Relaxed surfaces of Pt3Hg2Bi2 (R-3m)

Miller indices refer to the conventional cell with roughly a = 4.3 Å, c = 28.6 Å. A slab's termination, or an adsorbate's site, needn't be the most stable one. Unless it was free, the lattice is the bulk crystal's, which may come from another functional.

A (0001) slab (2 Bi, 2 Hg and 3 Pt atoms), relaxed in RPBE:
7
Lattice="4.4018 0 0 -2.2009 3.8121 0 0 0 22.827" pbc="T T F"
Hg 0 0 7.311
Pt 0 2.541 8.62
Bi 2.201 1.271 9.94
Pt 0 2.541 11.413
Bi 0 0 12.886
Pt 0 2.541 14.207
Hg 2.201 1.271 15.516

A (0001) slab with O added as an adsorbate (6 Bi, 6 Hg, 1 O and 9 Pt atoms), relaxed in RPBE with the first 12 atoms held:
22
Lattice="0 7.6242 0 -6.6027 3.8121 0 0 0 22.827" pbc="T T F"
Hg 0 0 6.061
Hg -2.201 3.812 6.061
Hg -4.402 7.624 6.061
Pt -4.402 2.541 7.37
Pt 0 2.541 7.37
Pt -2.201 6.353 7.37
Bi -2.201 1.271 8.69
Bi -4.402 5.083 8.69
Bi 0 5.083 8.69
Pt -4.402 2.541 10.163
Pt 0 2.541 10.163
Pt -2.201 6.353 10.163
Bi -2.204 3.846 11.631
Bi -4.374 7.605 11.631
Bi -0.012 7.617 11.616
Pt -2.205 6.351 12.93
Pt -4.316 2.502 12.965
Pt -6.594 6.448 12.965
Hg -2.125 1.492 14.431
Hg -4.732 4.892 14.365
Hg -6.373 8.85 14.431
O -1.699 6.643 14.798

A (0001) slab with O2H added as an adsorbate (6 Bi, 1 H, 6 Hg, 2 O and 9 Pt atoms), relaxed in RPBE with the first 12 atoms held:
24
Lattice="0 7.6242 0 -6.6027 3.8121 0 0 0 22.827" pbc="T T F"
Hg 0 0 6.061
Hg -2.201 3.812 6.061
Hg -4.402 7.624 6.061
Pt -4.402 2.541 7.37
Pt 0 2.541 7.37
Pt -2.201 6.353 7.37
Bi -2.201 1.271 8.69
Bi -4.402 5.083 8.69
Bi 0 5.083 8.69
Pt -4.402 2.541 10.163
Pt 0 2.541 10.163
Pt -2.201 6.353 10.163
Bi -6.557 3.794 11.606
Bi -2.23 3.794 11.623
Bi -4.396 7.667 11.59
Pt -6.573 6.336 12.933
Pt -2.195 6.38 12.93
Pt -4.408 10.157 12.931
Hg -0.358 4.875 14.345
Hg -1.67 0.995 14.511
Hg -4.369 5.817 14.572
O -3.948 2.669 14.932
O -4.929 9.71 15.915
H -5.269 10.537 16.311

A (0001) slab (6 Bi, 6 Hg and 9 Pt atoms), relaxed in RPBE with the first 12 atoms held:
21
Lattice="0 7.6242 0 -6.6027 3.8121 0 0 0 22.827" pbc="T T F"
Hg 0 0 6.061
Hg -2.201 3.812 6.061
Hg -4.402 7.624 6.061
Pt -4.402 2.541 7.37
Pt 0 2.541 7.37
Pt -2.201 6.353 7.37
Bi -2.201 1.271 8.69
Bi -4.402 5.083 8.69
Bi 0 5.083 8.69
Pt -4.402 2.541 10.163
Pt 0 2.541 10.163
Pt -2.201 6.353 10.163
Bi -6.601 3.814 11.628
Bi -2.2 3.814 11.629
Bi -4.4 7.626 11.628
Pt -4.398 2.546 12.947
Pt -6.601 6.356 12.947
Pt -2.199 6.355 12.947
Hg -2.198 1.271 14.248
Hg -4.401 5.091 14.25
Hg -6.598 8.899 14.246
